Relaxed structures from a DFT study of these cases:
- a 2-atom Al cluster on Si(100)-(2×1), with one H on each dimer atom
- a single Al adatom on Si(100)-(2×1), with one H on each dimer atom
- a 3-atom Al cluster on Si(100)-(2×1), with one H on each dimer atom

They can include metastable forms and reference structures, such as a clean host or a free molecule. Learned potentials proposed many of the starting structures, and made any amorphous part.

A slab (AlH24Si56, net moment 1 μB), relaxed in r2SCAN+rVV10 with the first 32 atoms held:
81
Lattice="10.8715 0 0 0 10.8715 0 0 0 28.8" pbc="T T F"
H 0.804 0.807 2.006
H 6.238 0.805 2
H 1.911 1.913 2.006
H 7.349 1.916 2
H 3.522 3.525 2.006
H 8.956 3.523 2
H 4.629 4.631 2.006
H 10.066 4.633 2
H 0.802 6.241 2
H 6.24 6.243 2.006
H 7.347 7.349 2.006
H 1.913 7.351 2
H 3.52 8.959 2
H 8.958 8.961 2.006
H 4.631 10.069 2
H 10.064 10.067 2.006
Si -0.001 0.001 2.928
Si 5.434 0.001 2.928
Si 2.716 2.719 2.928
Si 8.152 2.719 2.928
Si -0.001 5.437 2.928
Si 5.434 5.437 2.928
Si 2.716 8.155 2.928
Si 8.152 8.155 2.928
Si 4.076 1.36 4.287
Si 9.511 1.36 4.287
Si 1.358 4.078 4.287
Si 6.793 4.078 4.287
Si 4.076 6.796 4.287
Si 9.511 6.796 4.287
Si 1.358 9.514 4.287
Si 6.793 9.514 4.287
Si 8.133 0.02 5.639
Si 5.453 2.7 5.639
Si 10.845 2.739 5.646
Si 8.172 5.411 5.646
Si 2.695 5.46 5.648
Si 0.022 8.133 5.648
Si 5.417 8.178 5.643
Si 2.74 10.855 5.642
Si 1.36 1.366 6.924
Si 4.078 4.079 6.925
Si 6.8 6.798 6.924
Si 9.512 9.516 6.925
Si 6.793 1.36 7.056
Si 9.503 4.069 7.088
Si 1.36 6.798 7.088
Si 4.101 9.539 7.069
Si 0.006 0.002 8.244
Si 2.721 2.721 8.245
Si 5.436 5.444 8.244
Si 8.155 8.159 8.245
Si 5.461 0.027 8.492
Si 8.129 2.695 8.495
Si 10.859 5.426 8.48
Si 2.742 8.18 8.454
Si 4.036 1.458 9.737
Si 1.43 4.015 9.721
Si 4.166 6.768 9.71
Si 9.448 6.868 9.721
Si 6.892 9.473 9.737
Si 1.33 9.604 9.71
Si 9.631 1.31 9.801
Si 6.743 4.197 9.801
Si 3.177 5.021 10.921
Si 10.455 8.615 10.921
Si 2.265 0.509 10.955
Si 0.571 2.22 10.989
Si 4.865 3.297 10.953
Si 7.654 6.009 10.989
Si 5.942 7.703 10.955
Si 8.731 10.303 10.953
Al 7.428 1.994 11.178
H 2.649 0.099 12.339
H 2.796 5.391 12.317
H 5.533 8.088 12.339
H 10.825 8.233 12.317
H 0.194 2.593 12.384
H 5.175 2.985 12.386
H 8.027 5.632 12.384
H 8.418 10.613 12.385

A slab (AlH24Si56, net moment 1 μB), relaxed in r2SCAN+rVV10 with the first 32 atoms held:
81
Lattice="10.8715 0 0 0 10.8715 0 0 0 28.8" pbc="T T F"
H 0.804 0.807 2.006
H 6.238 0.805 2
H 1.911 1.913 2.006
H 7.349 1.916 2
H 3.522 3.525 2.006
H 8.956 3.523 2
H 4.629 4.631 2.006
H 10.066 4.633 2
H 0.802 6.241 2
H 6.24 6.243 2.006
H 7.347 7.349 2.006
H 1.913 7.351 2
H 3.52 8.959 2
H 8.958 8.961 2.006
H 4.631 10.069 2
H 10.064 10.067 2.006
Si -0.001 0.001 2.928
Si 5.434 0.001 2.928
Si 2.716 2.719 2.928
Si 8.152 2.719 2.928
Si -0.001 5.437 2.928
Si 5.434 5.437 2.928
Si 2.716 8.155 2.928
Si 8.152 8.155 2.928
Si 4.076 1.36 4.287
Si 9.511 1.36 4.287
Si 1.358 4.078 4.287
Si 6.793 4.078 4.287
Si 4.076 6.796 4.287
Si 9.511 6.796 4.287
Si 1.358 9.514 4.287
Si 6.793 9.514 4.287
Si 8.132 0.022 5.638
Si 5.455 2.698 5.638
Si 10.844 2.74 5.644
Si 8.173 5.411 5.644
Si 2.695 5.46 5.646
Si 0.022 8.133 5.646
Si 5.415 8.178 5.642
Si 2.74 10.854 5.641
Si 1.359 1.366 6.92
Si 4.079 4.077 6.922
Si 6.8 6.798 6.921
Si 9.51 9.517 6.922
Si 6.795 1.362 7.063
Si 9.503 4.07 7.09
Si 1.36 6.799 7.086
Si 4.096 9.534 7.073
Si 0.003 0.005 8.238
Si 2.72 2.721 8.238
Si 5.438 5.441 8.238
Si 8.154 8.159 8.238
Si 5.459 0.025 8.49
Si 8.132 2.698 8.494
Si 10.862 5.429 8.476
Si 2.738 8.176 8.456
Si 4.027 1.457 9.732
Si 1.434 4.013 9.715
Si 4.168 6.762 9.71
Si 9.446 6.873 9.715
Si 6.89 9.465 9.732
Si 1.323 9.606 9.71
Si 9.634 1.307 9.793
Si 6.74 4.201 9.793
Si 4.862 3.292 10.946
Si 3.181 5.01 10.919
Si 10.443 8.62 10.919
Si 8.725 10.3 10.946
Si 2.26 0.51 10.95
Si 0.575 2.223 10.979
Si 7.656 6.013 10.979
Si 5.943 7.698 10.95
Al 7.488 2.054 11.238
H 2.644 0.102 12.335
H 2.799 5.38 12.315
H 5.535 8.083 12.335
H 10.814 8.237 12.315
H 0.196 2.595 12.374
H 5.172 2.973 12.377
H 8.028 5.634 12.374
H 8.406 10.61 12.377

A slab (AlH24Si56), relaxed in PBEsol with the first 32 atoms held:
81
Lattice="10.8715 0 0 0 10.8715 0 0 0 28.8" pbc="T T F"
H 0.804 0.807 2.006
H 6.238 0.805 2
H 1.911 1.913 2.006
H 7.349 1.916 2
H 3.522 3.525 2.006
H 8.956 3.523 2
H 4.629 4.631 2.006
H 10.066 4.633 2
H 0.802 6.241 2
H 6.24 6.243 2.006
H 7.347 7.349 2.006
H 1.913 7.351 2
H 3.52 8.959 2
H 8.958 8.961 2.006
H 4.631 10.069 2
H 10.064 10.067 2.006
Si -0.001 0.001 2.928
Si 5.434 0.001 2.928
Si 2.716 2.719 2.928
Si 8.152 2.719 2.928
Si -0.001 5.437 2.928
Si 5.434 5.437 2.928
Si 2.716 8.155 2.928
Si 8.152 8.155 2.928
Si 4.076 1.36 4.287
Si 9.511 1.36 4.287
Si 1.358 4.078 4.287
Si 6.793 4.078 4.287
Si 4.076 6.796 4.287
Si 9.511 6.796 4.287
Si 1.358 9.514 4.287
Si 6.793 9.514 4.287
Si 8.131 0.022 5.641
Si 5.456 2.698 5.641
Si 10.852 2.734 5.631
Si 8.167 5.419 5.632
Si 2.691 5.463 5.636
Si 0.024 8.13 5.636
Si 5.417 8.175 5.63
Si 2.737 10.855 5.63
Si 1.362 1.361 6.912
Si 4.076 4.085 6.909
Si 6.794 6.8 6.913
Si 9.518 9.514 6.909
Si 9.521 4.088 7.045
Si 6.798 1.365 7.08
Si 1.362 6.8 7.073
Si 4.064 9.503 7.053
Si 2.708 2.734 8.202
Si 5.428 5.45 8.207
Si 8.167 8.146 8.202
Si 0.012 10.866 8.206
Si 10.865 5.432 8.444
Si 2.722 8.161 8.448
Si 8.163 2.73 8.456
Si 5.431 10.87 8.461
Si 9.618 1.276 9.717
Si 3.973 1.449 9.705
Si 1.415 4.001 9.684
Si 6.708 4.185 9.717
Si 4.153 6.74 9.688
Si 9.434 6.853 9.685
Si 6.882 9.411 9.705
Si 1.302 9.592 9.688
Al 6.822 1.389 10.503
Si 2.2 0.506 10.918
Si 0.527 2.219 10.923
Si 4.845 3.305 10.9
Si 3.153 4.997 10.884
Si 7.652 5.965 10.923
Si 5.939 7.638 10.918
Si 10.429 8.592 10.884
Si 8.738 10.283 10.9
H 2.602 0.116 12.315
H 0.133 2.599 12.325
H 5.211 2.945 12.32
H 2.782 5.362 12.297
H 8.031 5.572 12.325
H 5.549 8.041 12.316
H 10.795 8.222 12.298
H 8.379 10.65 12.319

A slab (AlH24Si56, net moment 1 μB), relaxed in rev-vdW-DF2 with the first 32 atoms held:
81
Lattice="10.8715 0 0 0 10.8715 0 0 0 28.8" pbc="T T F"
H 0.804 0.807 2.006
H 6.238 0.805 2
H 1.911 1.913 2.006
H 7.349 1.916 2
H 3.522 3.525 2.006
H 8.956 3.523 2
H 4.629 4.631 2.006
H 10.066 4.633 2
H 0.802 6.241 2
H 6.24 6.243 2.006
H 7.347 7.349 2.006
H 1.913 7.351 2
H 3.52 8.959 2
H 8.958 8.961 2.006
H 4.631 10.069 2
H 10.064 10.067 2.006
Si -0.001 0.001 2.928
Si 5.434 0.001 2.928
Si 2.716 2.719 2.928
Si 8.152 2.719 2.928
Si -0.001 5.437 2.928
Si 5.434 5.437 2.928
Si 2.716 8.155 2.928
Si 8.152 8.155 2.928
Si 4.076 1.36 4.287
Si 9.511 1.36 4.287
Si 1.358 4.078 4.287
Si 6.793 4.078 4.287
Si 4.076 6.796 4.287
Si 9.511 6.796 4.287
Si 1.358 9.514 4.287
Si 6.793 9.514 4.287
Si 8.132 0.022 5.649
Si 5.456 2.699 5.649
Si 10.846 2.738 5.653
Si 8.171 5.412 5.653
Si 2.696 5.46 5.656
Si 0.021 8.134 5.656
Si 5.416 8.177 5.651
Si 2.739 10.854 5.651
Si 1.359 1.365 6.942
Si 4.078 4.076 6.943
Si 6.799 6.797 6.942
Si 9.509 9.516 6.943
Si 6.798 1.365 7.082
Si 9.504 4.071 7.101
Si 1.361 6.8 7.102
Si 4.098 9.536 7.088
Si 0.003 0.003 8.269
Si 2.72 2.719 8.267
Si 5.437 5.441 8.269
Si 8.152 8.158 8.267
Si 5.46 0.027 8.515
Si 8.136 2.703 8.516
Si 10.862 5.428 8.496
Si 2.74 8.178 8.478
Si 1.429 4.012 9.748
Si 4.165 6.766 9.747
Si 9.446 6.867 9.748
Si 1.328 9.604 9.747
Si 9.625 1.305 9.824
Si 4.026 1.453 9.771
Si 6.738 4.192 9.825
Si 6.886 9.464 9.771
Si 2.26 0.507 10.998
Si 0.567 2.224 11.021
Si 4.85 3.296 10.986
Si 3.169 5.018 10.962
Si 7.657 6.005 11.021
Si 5.941 7.699 10.998
Si 10.451 8.607 10.962
Si 8.73 10.289 10.986
Al 7.496 2.062 11.367
H 2.651 0.095 12.391
H 0.181 2.605 12.423
H 5.181 2.963 12.421
H 2.782 5.39 12.367
H 8.038 5.619 12.423
H 5.529 8.089 12.391
H 10.823 8.22 12.367
H 8.396 10.619 12.421

A slab (Al2H24Si56), relaxed in r2SCAN+rVV10 with the first 32 atoms held:
82
Lattice="10.8715 0 0 0 10.8715 0 0 0 28.8" pbc="T T F"
H 0.804 0.807 2.006
H 6.238 0.805 2
H 1.911 1.913 2.006
H 7.349 1.916 2
H 3.522 3.525 2.006
H 8.956 3.523 2
H 4.629 4.631 2.006
H 10.066 4.633 2
H 0.802 6.241 2
H 6.24 6.243 2.006
H 7.347 7.349 2.006
H 1.913 7.351 2
H 3.52 8.959 2
H 8.958 8.961 2.006
H 4.631 10.069 2
H 10.064 10.067 2.006
Si -0.001 0.001 2.928
Si 5.434 0.001 2.928
Si 2.716 2.719 2.928
Si 8.152 2.719 2.928
Si -0.001 5.437 2.928
Si 5.434 5.437 2.928
Si 2.716 8.155 2.928
Si 8.152 8.155 2.928
Si 4.076 1.36 4.287
Si 9.511 1.36 4.287
Si 1.358 4.078 4.287
Si 6.793 4.078 4.287
Si 4.076 6.796 4.287
Si 9.511 6.796 4.287
Si 1.358 9.514 4.287
Si 6.793 9.514 4.287
Si 8.135 0.024 5.643
Si 5.454 2.699 5.647
Si 8.176 5.413 5.649
Si 2.694 5.465 5.639
Si 0.022 8.132 5.644
Si 5.411 8.176 5.645
Si 10.852 2.731 5.654
Si 2.736 10.852 5.65
Si 1.355 1.348 6.946
Si 4.071 4.089 6.915
Si 6.787 6.792 6.921
Si 9.514 9.511 6.918
Si 6.8 1.362 7.074
Si 9.518 4.076 7.086
Si 1.361 6.797 7.079
Si 4.071 9.509 7.081
Si 2.715 2.736 8.239
Si 5.427 5.44 8.247
Si 8.142 8.161 8.228
Si 10.86 10.851 8.267
Si 8.151 2.723 8.485
Si 0.008 5.44 8.486
Si 2.721 8.143 8.495
Si 5.441 10.869 8.463
Si 9.568 1.278 9.725
Si 4.033 1.454 9.682
Si 6.723 4.159 9.729
Si 9.438 6.875 9.701
Si 6.855 9.443 9.722
Si 1.444 4.027 9.756
Si 4.147 6.723 9.754
Si 1.317 9.57 9.779
Si 0.556 2.147 10.873
Si 7.656 5.955 10.943
Si 2.321 0.51 10.97
Si 4.943 3.217 10.957
Si 3.243 4.927 10.985
Si 5.944 7.654 10.959
Si 10.3 8.674 10.961
Si 8.623 10.383 10.961
H 5.32 2.812 12.343
H 8.05 5.579 12.334
H 0.175 2.312 12.353
H 2.869 5.293 12.382
H 5.587 8.031 12.359
H 10.565 8.199 12.36
Al 2.02 9.144 12.41
H 8.251 10.749 12.36
Al 1.263 0.633 13.221
H 1.892 1.742 14.178

A slab (Al2H24Si56), relaxed in r2SCAN+rVV10 with the first 32 atoms held:
82
Lattice="10.8715 0 0 0 10.8715 0 0 0 28.8" pbc="T T F"
H 0.804 0.807 2.006
H 6.238 0.805 2
H 1.911 1.913 2.006
H 7.349 1.916 2
H 3.522 3.525 2.006
H 8.956 3.523 2
H 4.629 4.631 2.006
H 10.066 4.633 2
H 0.802 6.241 2
H 6.24 6.243 2.006
H 7.347 7.349 2.006
H 1.913 7.351 2
H 3.52 8.959 2
H 8.958 8.961 2.006
H 4.631 10.069 2
H 10.064 10.067 2.006
Si -0.001 0.001 2.928
Si 5.434 0.001 2.928
Si 2.716 2.719 2.928
Si 8.152 2.719 2.928
Si -0.001 5.437 2.928
Si 5.434 5.437 2.928
Si 2.716 8.155 2.928
Si 8.152 8.155 2.928
Si 4.076 1.36 4.287
Si 9.511 1.36 4.287
Si 1.358 4.078 4.287
Si 6.793 4.078 4.287
Si 4.076 6.796 4.287
Si 9.511 6.796 4.287
Si 1.358 9.514 4.287
Si 6.793 9.514 4.287
Si 8.129 0.019 5.644
Si 5.455 2.699 5.647
Si 10.85 2.742 5.644
Si 8.174 5.418 5.649
Si 2.69 5.459 5.64
Si 0.022 8.132 5.644
Si 2.74 10.849 5.649
Si 5.422 8.173 5.654
Si 1.361 1.367 6.921
Si 4.065 4.081 6.915
Si 6.806 6.798 6.945
Si 9.513 9.51 6.92
Si 6.792 1.355 7.076
Si 9.515 4.081 7.079
Si 1.357 6.792 7.079
Si 4.078 9.508 7.086
Si 10.864 0.012 8.228
Si 2.712 2.727 8.248
Si 5.418 5.437 8.237
Si 8.168 8.167 8.268
Si 5.43 0.004 8.486
Si 8.156 2.714 8.466
Si 0.009 5.432 8.491
Si 2.716 8.144 8.485
Si 9.582 1.298 9.723
Si 3.994 1.431 9.729
Si 6.702 4.125 9.686
Si 6.87 9.456 9.729
Si 1.279 9.586 9.7
Si 1.428 4.008 9.755
Si 4.132 6.71 9.751
Si 9.45 6.832 9.775
Si 2.199 0.497 10.943
Si 5.993 7.609 10.893
Si 0.499 2.21 10.959
Si 4.935 3.212 10.955
Si 3.227 4.914 10.982
Si 7.637 5.84 10.982
Si 10.35 8.723 10.957
Si 8.641 10.4 10.961
H 2.574 0.102 12.334
H 5.338 2.835 12.343
H 5.764 7.992 12.35
H 0.122 2.565 12.36
H 2.862 5.289 12.379
Al 9.944 6.122 12.362
H 10.833 8.45 12.353
H 8.277 10.771 12.361
Al 7.624 6.849 13.253
H 6.495 6.289 14.229

A slab (Al2H24Si56), relaxed in r2SCAN+rVV10 with the first 32 atoms held:
82
Lattice="10.8715 0 0 0 10.8715 0 0 0 28.8" pbc="T T F"
H 0.804 0.807 2.006
H 6.238 0.805 2
H 1.911 1.913 2.006
H 7.349 1.916 2
H 3.522 3.525 2.006
H 8.956 3.523 2
H 4.629 4.631 2.006
H 10.066 4.633 2
H 0.802 6.241 2
H 6.24 6.243 2.006
H 7.347 7.349 2.006
H 1.913 7.351 2
H 3.52 8.959 2
H 8.958 8.961 2.006
H 4.631 10.069 2
H 10.064 10.067 2.006
Si -0.001 0.001 2.928
Si 5.434 0.001 2.928
Si 2.716 2.719 2.928
Si 8.152 2.719 2.928
Si -0.001 5.437 2.928
Si 5.434 5.437 2.928
Si 2.716 8.155 2.928
Si 8.152 8.155 2.928
Si 4.076 1.36 4.287
Si 9.511 1.36 4.287
Si 1.358 4.078 4.287
Si 6.793 4.078 4.287
Si 4.076 6.796 4.287
Si 9.511 6.796 4.287
Si 1.358 9.514 4.287
Si 6.793 9.514 4.287
Si 8.127 0.028 5.645
Si 5.455 2.697 5.649
Si 10.85 2.74 5.645
Si 8.176 5.414 5.648
Si 2.695 5.457 5.643
Si 0.02 8.132 5.645
Si 5.417 8.175 5.649
Si 2.74 10.85 5.649
Si 1.361 1.364 6.924
Si 4.071 4.077 6.923
Si 6.796 6.792 6.929
Si 9.511 9.518 6.915
Si 6.793 1.362 7.088
Si 9.512 4.073 7.083
Si 1.357 6.792 7.076
Si 4.079 9.512 7.085
Si 10.867 0.005 8.235
Si 5.433 5.43 8.242
Si 8.144 8.175 8.239
Si 2.71 2.726 8.25
Si 5.431 0.006 8.492
Si 8.154 2.72 8.493
Si 0.006 5.429 8.483
Si 2.72 8.142 8.479
Si 9.586 1.286 9.735
Si 3.999 1.438 9.732
Si 6.726 4.16 9.729
Si 4.143 6.711 9.732
Si 9.419 6.844 9.712
Si 6.859 9.44 9.737
Si 1.294 9.584 9.706
Si 1.424 4.006 9.757
Si 2.21 0.498 10.948
Si 5.945 7.627 10.936
Si 10.361 8.677 10.919
Si 0.505 2.202 10.967
Si 4.936 3.225 10.958
Si 3.225 4.926 10.969
Si 7.64 5.903 11.022
Si 8.648 10.37 10.955
H 2.587 0.103 12.339
H 5.576 8.012 12.338
H 10.778 8.316 12.32
H 0.134 2.553 12.369
H 5.311 2.837 12.351
H 2.86 5.311 12.365
Al 9.88 5.953 12.359
H 8.296 10.727 12.361
H 8.829 7.052 13.284
Al 7.527 5.844 13.655

A slab (Al2H24Si56), relaxed in r2SCAN+rVV10 with the first 32 atoms held:
82
Lattice="10.8715 0 0 0 10.8715 0 0 0 28.8" pbc="T T F"
H 0.804 0.807 2.006
H 6.238 0.805 2
H 1.911 1.913 2.006
H 7.349 1.916 2
H 3.522 3.525 2.006
H 8.956 3.523 2
H 4.629 4.631 2.006
H 10.066 4.633 2
H 0.802 6.241 2
H 6.24 6.243 2.006
H 7.347 7.349 2.006
H 1.913 7.351 2
H 3.52 8.959 2
H 8.958 8.961 2.006
H 4.631 10.069 2
H 10.064 10.067 2.006
Si -0.001 0.001 2.928
Si 5.434 0.001 2.928
Si 2.716 2.719 2.928
Si 8.152 2.719 2.928
Si -0.001 5.437 2.928
Si 5.434 5.437 2.928
Si 2.716 8.155 2.928
Si 8.152 8.155 2.928
Si 4.076 1.36 4.287
Si 9.511 1.36 4.287
Si 1.358 4.078 4.287
Si 6.793 4.078 4.287
Si 4.076 6.796 4.287
Si 9.511 6.796 4.287
Si 1.358 9.514 4.287
Si 6.793 9.514 4.287
Si 8.166 0.013 5.639
Si 5.437 2.706 5.639
Si 8.176 5.415 5.642
Si 2.698 5.451 5.641
Si 5.407 8.178 5.636
Si 2.731 10.85 5.643
Si 10.846 2.735 5.653
Si 0.019 8.143 5.652
Si 1.349 1.343 6.937
Si 4.047 4.066 6.95
Si 6.785 6.794 6.905
Si 6.809 1.364 7.009
Si 9.55 9.537 6.97
Si 9.516 4.088 7.082
Si 1.355 6.785 7.059
Si 4.063 9.508 7.066
Si 5.425 5.441 8.235
Si 8.137 8.167 8.213
Si 2.656 2.711 8.276
Si 0.039 0.023 8.351
Si 5.464 0.015 8.383
Si 8.117 2.728 8.431
Si 0.016 5.445 8.485
Si 2.716 8.115 8.464
Si 4.09 1.455 9.618
Si 9.523 1.341 9.717
Si 6.735 4.174 9.71
Si 4.134 6.704 9.737
Si 9.436 6.894 9.689
Si 6.814 9.442 9.676
Si 1.382 3.993 9.789
Si 1.397 9.55 9.817
Si 4.955 3.223 10.917
Si 7.654 5.973 10.926
Si 5.924 7.657 10.929
Si 10.262 8.755 10.906
Si 8.548 10.42 10.904
Si 3.222 4.906 10.959
Si 2.93 0.091 11.073
Si 0.066 2.567 11.149
H 3.959 9.971 11.544
H 10.027 3.431 11.968
Al 0.882 0.54 12.321
H 5.328 2.792 12.297
H 8.034 5.604 12.321
H 5.575 8.04 12.328
H 10.568 8.217 12.306
H 8.192 10.745 12.316
H 2.89 5.278 12.366
Al 1.624 8.88 12.6

A slab (Al2H24Si56), relaxed in r2SCAN+rVV10 with the first 32 atoms held:
82
Lattice="10.8715 0 0 0 10.8715 0 0 0 28.8" pbc="T T F"
H 0.804 0.807 2.006
H 6.238 0.805 2
H 1.911 1.913 2.006
H 7.349 1.916 2
H 3.522 3.525 2.006
H 8.956 3.523 2
H 4.629 4.631 2.006
H 10.066 4.633 2
H 0.802 6.241 2
H 6.24 6.243 2.006
H 7.347 7.349 2.006
H 1.913 7.351 2
H 3.52 8.959 2
H 8.958 8.961 2.006
H 4.631 10.069 2
H 10.064 10.067 2.006
Si -0.001 0.001 2.928
Si 5.434 0.001 2.928
Si 2.716 2.719 2.928
Si 8.152 2.719 2.928
Si -0.001 5.437 2.928
Si 5.434 5.437 2.928
Si 2.716 8.155 2.928
Si 8.152 8.155 2.928
Si 4.076 1.36 4.287
Si 9.511 1.36 4.287
Si 1.358 4.078 4.287
Si 6.793 4.078 4.287
Si 4.076 6.796 4.287
Si 9.511 6.796 4.287
Si 1.358 9.514 4.287
Si 6.793 9.514 4.287
Si 8.135 0.025 5.639
Si 5.454 2.699 5.643
Si 8.176 5.414 5.645
Si 2.694 5.464 5.637
Si 0.023 8.13 5.641
Si 5.41 8.177 5.641
Si 2.735 10.851 5.647
Si 10.852 2.732 5.651
Si 1.354 1.345 6.945
Si 4.069 4.086 6.913
Si 6.786 6.792 6.917
Si 9.513 9.509 6.914
Si 6.8 1.363 7.072
Si 9.518 4.078 7.083
Si 1.363 6.798 7.079
Si 4.07 9.509 7.079
Si 2.714 2.731 8.238
Si 5.426 5.44 8.238
Si 8.142 8.161 8.222
Si 10.863 10.845 8.263
Si 5.44 -0.001 8.456
Si 8.151 2.726 8.477
Si 0.009 5.441 8.48
Si 2.723 8.143 8.49
Si 9.57 1.275 9.717
Si 4.033 1.455 9.684
Si 6.725 4.166 9.722
Si 4.152 6.718 9.746
Si 9.441 6.886 9.696
Si 6.855 9.441 9.715
Si 1.447 4.027 9.752
Si 1.324 9.576 9.78
Si 0.561 2.141 10.86
Si 4.948 3.22 10.945
Si 7.66 5.961 10.932
Si 5.946 7.653 10.948
Si 2.318 0.513 10.968
Si 3.247 4.924 10.975
Si 10.298 8.691 10.955
Si 8.618 10.387 10.951
H 0.174 2.283 12.346
H 5.324 2.819 12.333
H 8.049 5.582 12.323
H 5.588 8.032 12.346
H 2.874 5.292 12.371
H 10.556 8.204 12.352
Al 1.966 9.144 12.411
H 8.25 10.753 12.351
Al 1.234 0.639 13.199
H 1.864 1.717 14.188

A slab (Al2H24Si56), relaxed in r2SCAN+rVV10 with the first 32 atoms held:
82
Lattice="10.8715 0 0 0 10.8715 0 0 0 28.8" pbc="T T F"
H 0.804 0.807 2.006
H 6.238 0.805 2
H 1.911 1.913 2.006
H 7.349 1.916 2
H 3.522 3.525 2.006
H 8.956 3.523 2
H 4.629 4.631 2.006
H 10.066 4.633 2
H 0.802 6.241 2
H 6.24 6.243 2.006
H 7.347 7.349 2.006
H 1.913 7.351 2
H 3.52 8.959 2
H 8.958 8.961 2.006
H 4.631 10.069 2
H 10.064 10.067 2.006
Si -0.001 0.001 2.928
Si 5.434 0.001 2.928
Si 2.716 2.719 2.928
Si 8.152 2.719 2.928
Si -0.001 5.437 2.928
Si 5.434 5.437 2.928
Si 2.716 8.155 2.928
Si 8.152 8.155 2.928
Si 4.076 1.36 4.287
Si 9.511 1.36 4.287
Si 1.358 4.078 4.287
Si 6.793 4.078 4.287
Si 4.076 6.796 4.287
Si 9.511 6.796 4.287
Si 1.358 9.514 4.287
Si 6.793 9.514 4.287
Si 8.129 0.018 5.64
Si 5.455 2.7 5.644
Si 10.848 2.743 5.642
Si 8.174 5.418 5.648
Si 2.69 5.46 5.637
Si 0.023 8.131 5.641
Si 2.74 10.849 5.647
Si 5.422 8.173 5.653
Si 1.361 1.367 6.919
Si 4.067 4.084 6.914
Si 6.808 6.8 6.947
Si 9.515 9.512 6.915
Si 6.791 1.354 7.072
Si 9.516 4.084 7.078
Si 1.356 6.791 7.079
Si 4.076 9.507 7.084
Si 10.863 0.012 8.224
Si 2.714 2.727 8.241
Si 5.421 5.439 8.24
Si 8.18 8.163 8.265
Si 5.428 0.003 8.479
Si 8.154 2.714 8.457
Si 0.011 5.431 8.49
Si 2.713 8.144 8.483
Si 9.582 1.302 9.716
Si 3.989 1.427 9.725
Si 1.434 4.004 9.749
Si 6.699 4.119 9.684
Si 6.878 9.457 9.718
Si 1.27 9.584 9.699
Si 4.127 6.708 9.757
Si 9.451 6.826 9.781
Si 2.192 0.494 10.937
Si 4.934 3.205 10.949
Si 6.018 7.592 10.861
Si 0.499 2.21 10.951
Si 3.228 4.907 10.979
Si 7.643 5.83 10.972
Si 10.331 8.729 10.951
Si 8.637 10.411 10.954
H 2.571 0.105 12.328
H 0.12 2.568 12.35
H 5.337 2.828 12.337
H 5.881 7.98 12.349
H 10.812 8.443 12.348
H 2.861 5.277 12.377
Al 9.9 6.229 12.407
H 8.272 10.776 12.354
Al 7.523 6.928 13.188
H 6.467 6.332 14.218

A slab (Al2H24Si56), relaxed in PBEsol with the first 32 atoms held:
82
Lattice="10.8715 0 0 0 10.8715 0 0 0 28.8" pbc="T T F"
H 0.804 0.807 2.006
H 6.238 0.805 2
H 1.911 1.913 2.006
H 7.349 1.916 2
H 3.522 3.525 2.006
H 8.956 3.523 2
H 4.629 4.631 2.006
H 10.066 4.633 2
H 0.802 6.241 2
H 6.24 6.243 2.006
H 7.347 7.349 2.006
H 1.913 7.351 2
H 3.52 8.959 2
H 8.958 8.961 2.006
H 4.631 10.069 2
H 10.064 10.067 2.006
Si -0.001 0.001 2.928
Si 5.434 0.001 2.928
Si 2.716 2.719 2.928
Si 8.152 2.719 2.928
Si -0.001 5.437 2.928
Si 5.434 5.437 2.928
Si 2.716 8.155 2.928
Si 8.152 8.155 2.928
Si 4.076 1.36 4.287
Si 9.511 1.36 4.287
Si 1.358 4.078 4.287
Si 6.793 4.078 4.287
Si 4.076 6.796 4.287
Si 9.511 6.796 4.287
Si 1.358 9.514 4.287
Si 6.793 9.514 4.287
Si 8.133 0.027 5.635
Si 5.454 2.699 5.64
Si 10.852 2.732 5.649
Si 8.177 5.413 5.644
Si 2.693 5.464 5.633
Si 0.024 8.129 5.637
Si 5.41 8.178 5.639
Si 2.737 10.851 5.644
Si 1.354 1.346 6.94
Si 4.067 4.086 6.908
Si 6.785 6.792 6.913
Si 9.511 9.509 6.905
Si 6.801 1.365 7.066
Si 9.518 4.077 7.078
Si 1.361 6.794 7.071
Si 4.073 9.511 7.072
Si 2.713 2.732 8.234
Si 5.422 5.442 8.233
Si 8.142 8.162 8.217
Si 10.856 10.848 8.252
Si 5.446 0 8.447
Si 8.147 2.729 8.47
Si 0.008 5.437 8.473
Si 2.721 8.142 8.472
Si 9.565 1.278 9.704
Si 4.041 1.456 9.67
Si 1.444 4.025 9.745
Si 6.724 4.17 9.713
Si 4.144 6.725 9.735
Si 9.445 6.884 9.685
Si 6.859 9.446 9.707
Si 1.329 9.581 9.748
Si 0.576 2.117 10.832
Si 4.943 3.228 10.931
Si 7.655 5.971 10.916
Si 5.943 7.657 10.928
Si 10.309 8.695 10.929
Si 8.631 10.383 10.939
Si 2.336 0.501 10.958
Si 3.247 4.927 10.957
H 0.176 2.255 12.335
H 5.314 2.83 12.334
H 8.038 5.596 12.322
H 5.575 8.034 12.339
H 10.59 8.206 12.338
H 2.876 5.301 12.367
Al 1.963 9.097 12.353
H 8.274 10.744 12.356
Al 1.152 0.584 13.144
H 1.776 1.643 14.185
